Relaxed structures from a DFT study of SiMe3Cl adsorbed on θ-TaN(0001), with a full layer of NH in the places of the next N

They can include metastable forms and reference structures, such as a clean host or a free molecule. Learned potentials proposed many of the starting structures, and made any amorphous part.

A slab (C3ClH21N48SiTa48), relaxed in r2SCAN+rVV10 with the first 36 atoms held:
122
Lattice="10.1499 0 0 -5.0749 8.79 0 0 0 32" pbc="T T F"
Ta 0 0 5
Ta 5.075 0 5
Ta 2.537 1.465 5
Ta 7.612 1.465 5
Ta 0 2.93 5
Ta 5.075 2.93 5
Ta -2.537 4.395 5
Ta 2.537 4.395 5
Ta 0 5.86 5
Ta 5.075 5.86 5
Ta -2.537 7.325 5
Ta 2.537 7.325 5
N 3.383 0 6.44
N 8.458 0 6.44
N 0.846 1.465 6.44
N 5.921 1.465 6.44
N -1.692 2.93 6.44
N 3.383 2.93 6.44
N 0.846 4.395 6.44
N 5.921 4.395 6.44
N -1.692 5.86 6.44
N 3.383 5.86 6.44
N -4.229 7.325 6.44
N 0.846 7.325 6.44
Ta 0 0 7.88
Ta 5.075 0 7.88
Ta 2.537 1.465 7.88
Ta 7.612 1.465 7.88
Ta 0 2.93 7.88
Ta 5.075 2.93 7.88
Ta -2.537 4.395 7.88
Ta 2.537 4.395 7.88
Ta 0 5.86 7.88
Ta 5.075 5.86 7.88
Ta -2.537 7.325 7.88
Ta 2.537 7.325 7.88
N 3.383 0 9.313
N 0.845 1.464 9.314
N 5.92 1.464 9.312
N -1.691 2.93 9.313
N 3.383 2.929 9.313
N 0.845 4.394 9.313
N 5.921 4.395 9.312
N -1.692 5.86 9.313
N 3.383 5.859 9.313
N -4.23 7.325 9.313
N 0.845 7.324 9.312
N 3.383 8.789 9.313
Ta 2.535 1.464 10.77
Ta 7.613 1.464 10.768
Ta -0.001 2.928 10.773
Ta 5.074 2.929 10.769
Ta -2.538 4.394 10.769
Ta 2.536 4.392 10.77
Ta -0.001 5.858 10.77
Ta 5.074 5.859 10.77
Ta -2.539 7.325 10.77
Ta 2.537 7.323 10.769
Ta -0.001 8.788 10.769
Ta 5.074 8.789 10.773
N 3.384 0 12.174
N 0.843 1.464 12.18
N 5.921 1.464 12.172
N -1.693 2.93 12.176
N 3.384 2.928 12.174
N 0.844 4.394 12.177
N 5.92 4.394 12.174
N -1.693 5.861 12.174
N 3.382 5.857 12.174
N 0.845 7.324 12.174
N 5.919 7.324 12.177
N 3.382 8.788 12.176
Ta 2.535 1.463 13.636
Ta 7.615 1.463 13.63
Ta -0.004 2.929 13.65
Ta 5.075 2.927 13.636
Ta -2.538 4.398 13.636
Ta 2.535 4.388 13.636
Ta -0.003 5.859 13.637
Ta 5.072 5.857 13.637
Ta -2.54 7.328 13.636
Ta 2.537 7.318 13.635
Ta 0 8.789 13.636
Ta 5.071 8.787 13.65
N 3.386 0.002 14.87
N 0.852 1.465 14.879
N 5.922 1.466 14.865
N 3.386 2.93 14.87
N 8.447 2.932 14.871
N 0.85 4.404 14.874
N 5.923 4.394 14.871
N -1.692 5.864 14.87
N 3.382 5.857 14.87
N -4.225 7.318 14.874
N 0.847 7.328 14.871
N 3.371 8.789 14.871
H 3.404 0.005 15.882
H 8.354 0.024 15.878
H 0.915 1.47 15.887
H 5.947 1.472 15.876
H 3.404 2.938 15.882
H 8.357 2.918 15.878
H 5.929 4.386 15.883
H 0.883 4.462 15.883
H -1.689 5.864 15.882
H 3.386 5.87 15.882
H -4.192 7.271 15.883
H 0.854 7.347 15.883
H -0.027 3.014 17.067
H 5.028 8.705 17.063
Cl 7.394 1.485 18.241
C 0.04 2.999 18.159
C 5.089 8.713 18.155
H 1.099 3.037 18.432
H -4.005 8.654 18.434
H -0.442 3.901 18.542
H 4.588 7.818 18.531
Si -0.753 1.467 18.846
C -0.756 1.464 20.706
H 8.885 0.582 21.098
H 0.268 1.461 21.087
H -1.26 2.348 21.1

A slab (C3ClH21N48SiTa48), relaxed in rev-vdW-DF2 with the first 36 atoms held:
122
Lattice="10.1844 0 0 -5.0922 8.8199 0 0 0 32.1088" pbc="T T F"
Ta 0 0 5.017
Ta 5.092 0 5.017
Ta 2.546 1.47 5.017
Ta 7.638 1.47 5.017
Ta 0 2.94 5.017
Ta 5.092 2.94 5.017
Ta -2.546 4.41 5.017
Ta 2.546 4.41 5.017
Ta 0 5.88 5.017
Ta 5.092 5.88 5.017
Ta -2.546 7.35 5.017
Ta 2.546 7.35 5.017
N 3.394 0 6.462
N 8.487 0 6.462
N 0.849 1.47 6.462
N 5.941 1.47 6.462
N -1.698 2.94 6.462
N 3.395 2.94 6.462
N 0.849 4.41 6.462
N 5.941 4.41 6.462
N -1.698 5.88 6.462
N 3.394 5.88 6.462
N -4.243 7.35 6.462
N 0.849 7.35 6.462
Ta 0 0 7.907
Ta 5.092 0 7.907
Ta 2.546 1.47 7.907
Ta 7.638 1.47 7.907
Ta 0 2.94 7.907
Ta 5.092 2.94 7.907
Ta -2.546 4.41 7.907
Ta 2.546 4.41 7.907
Ta 0 5.88 7.907
Ta 5.092 5.88 7.907
Ta -2.546 7.35 7.907
Ta 2.546 7.35 7.907
N 3.395 0 9.345
N 8.487 -0.001 9.345
N 0.848 1.47 9.345
N 5.941 1.47 9.344
N -1.697 2.94 9.345
N 3.394 2.94 9.344
N 0.848 4.409 9.345
N 5.941 4.41 9.344
N -1.697 5.88 9.345
N 3.395 5.879 9.344
N 0.849 7.349 9.344
N -4.244 7.35 9.345
Ta 0 -0.001 10.809
Ta 2.545 1.469 10.806
Ta 7.639 1.469 10.805
Ta 0 2.939 10.809
Ta 5.092 2.939 10.805
Ta -2.546 4.41 10.806
Ta 2.545 4.408 10.806
Ta -0.001 5.879 10.806
Ta 5.092 5.879 10.806
Ta -2.547 7.35 10.806
Ta 2.546 7.348 10.806
Ta 0 8.819 10.805
N 3.396 0 12.214
N 0.847 1.47 12.22
N 5.942 1.47 12.213
N -1.697 2.941 12.216
N 3.396 2.939 12.215
N 0.848 4.409 12.217
N 5.941 4.41 12.214
N -1.698 5.881 12.214
N 3.395 5.878 12.215
N 0.849 7.35 12.214
N -4.244 7.35 12.217
N 3.395 8.819 12.216
Ta 5.093 -0.001 13.681
Ta 2.546 1.469 13.68
Ta 7.64 1.469 13.675
Ta -0.002 2.94 13.692
Ta 5.093 2.938 13.681
Ta -2.546 4.412 13.68
Ta 2.545 4.406 13.681
Ta -0.001 5.88 13.681
Ta 5.091 5.878 13.681
Ta 2.546 7.346 13.68
Ta -2.547 7.352 13.681
Ta 5.09 8.818 13.692
N 3.397 0.002 14.922
N 8.479 0 14.922
N 0.855 1.471 14.928
N 5.943 1.471 14.917
N 3.397 2.941 14.922
N 8.479 2.942 14.922
N 0.854 4.418 14.924
N 5.943 4.41 14.922
N -1.697 5.884 14.922
N 3.395 5.878 14.922
N -4.238 7.343 14.923
N 0.851 7.353 14.922
H 3.413 0.005 15.943
H 8.403 0.022 15.939
H 0.911 1.477 15.946
H 5.967 1.476 15.938
H 3.413 2.947 15.943
H 8.403 2.929 15.94
H 5.948 4.405 15.944
H 0.882 4.47 15.943
H -1.695 5.885 15.943
H 3.398 5.888 15.943
H -4.209 7.3 15.942
H 0.856 7.368 15.944
H -0.003 3.033 17.205
H 5.103 8.726 17.196
C 0.055 3.015 18.305
C -5.017 8.74 18.295
Cl 7.452 1.447 18.355
H 1.118 3.069 18.591
H -3.951 8.701 18.575
H -0.451 3.914 18.69
H 4.679 7.832 18.679
Si -0.723 1.46 18.986
C -0.744 1.454 20.855
H 8.933 0.559 21.242
H 0.284 1.461 21.248
H -1.266 2.339 21.247

A slab (C3ClH21N48SiTa48), relaxed in vdW-DF2 with the first 36 atoms held:
122
Lattice="10.427 0 0 -5.2135 9.03 0 0 0 32.8736" pbc="T T F"
Ta 0 0 5.136
Ta 5.214 0 5.136
Ta 2.606 1.505 5.136
Ta 7.82 1.505 5.136
Ta 0 3.01 5.136
Ta 5.214 3.01 5.136
Ta -2.606 4.515 5.136
Ta 2.606 4.515 5.136
Ta 0 6.02 5.136
Ta 5.213 6.02 5.136
Ta -2.606 7.525 5.136
Ta 2.606 7.525 5.136
N 3.475 0 6.616
N 8.689 0 6.616
N 0.869 1.505 6.616
N 6.083 1.505 6.616
N -1.738 3.01 6.616
N 3.475 3.01 6.616
N 0.869 4.515 6.616
N 6.083 4.515 6.616
N -1.738 6.02 6.616
N 3.475 6.02 6.616
N -4.345 7.525 6.616
N 0.869 7.525 6.616
Ta 0 0 8.095
Ta 5.214 0 8.095
Ta 2.606 1.505 8.095
Ta 7.82 1.505 8.095
Ta 0 3.01 8.095
Ta 5.214 3.01 8.095
Ta -2.606 4.515 8.095
Ta 2.606 4.515 8.095
Ta 0 6.02 8.095
Ta 5.213 6.02 8.095
Ta -2.606 7.525 8.095
Ta 2.606 7.525 8.095
N 3.475 0 9.566
N 8.689 -0.001 9.566
N 0.868 1.504 9.567
N 6.082 1.504 9.566
N -1.738 3.01 9.566
N 3.475 3.009 9.566
N 0.868 4.514 9.566
N 6.082 4.515 9.566
N -1.738 6.02 9.566
N 3.475 6.019 9.566
N -4.345 7.525 9.566
N 0.868 7.524 9.566
Ta 10.426 -0.001 11.066
Ta 2.605 1.504 11.065
Ta 7.82 1.504 11.063
Ta -0.001 3.009 11.066
Ta 5.212 3.009 11.064
Ta -2.608 4.515 11.064
Ta 2.605 4.513 11.065
Ta -0.001 6.019 11.065
Ta 5.212 6.019 11.065
Ta -2.608 7.525 11.065
Ta 2.606 7.523 11.064
Ta -0.001 9.029 11.064
N 3.475 0 12.506
N 0.867 1.504 12.51
N 6.082 1.504 12.504
N 3.476 3.009 12.506
N 8.688 3.01 12.507
N 0.867 4.514 12.508
N 6.081 4.514 12.506
N -1.739 6.021 12.506
N 3.475 6.018 12.506
N 0.868 7.524 12.506
N 6.081 7.525 12.508
N 3.474 9.028 12.507
Ta 2.605 1.504 14.009
Ta 7.821 1.504 14.003
Ta -0.003 3.009 14.018
Ta 5.213 3.008 14.009
Ta -2.607 4.517 14.008
Ta 2.604 4.511 14.01
Ta -0.002 6.019 14.01
Ta 5.211 6.018 14.01
Ta -2.609 7.527 14.01
Ta 2.606 7.52 14.008
Ta -0.001 9.029 14.009
Ta 5.21 9.028 14.018
N 3.477 0.002 15.26
N 8.68 -0.001 15.258
N 0.873 1.506 15.266
N 6.083 1.506 15.254
N 3.477 3.01 15.26
N 8.68 3.011 15.258
N 0.871 4.521 15.263
N 6.083 4.514 15.26
N -1.739 6.023 15.26
N 3.475 6.019 15.26
N -4.342 7.521 15.263
N 0.87 7.527 15.26
H 3.49 0.004 16.277
H 8.619 0.014 16.272
H 0.914 1.509 16.28
H 6.104 1.509 16.27
H 3.49 3.014 16.277
H 8.619 3.003 16.272
H 6.088 4.508 16.277
H 0.889 4.554 16.279
H -1.739 6.023 16.278
H 3.475 6.025 16.278
H -4.325 7.494 16.279
H 0.874 7.54 16.277
H -0.027 3.085 17.689
H 5.196 8.963 17.69
Cl 7.562 1.498 18.709
C -0.038 3.07 18.782
C 5.188 8.98 18.782
H 1 3.124 19.13
H -0.559 3.965 19.129
H 4.676 8.081 19.133
H -4.2 8.936 19.128
Si -0.86 1.507 19.432
C 9.464 1.507 21.313
H 8.94 0.622 21.679
H 0.041 1.51 21.747
H 8.935 2.39 21.678
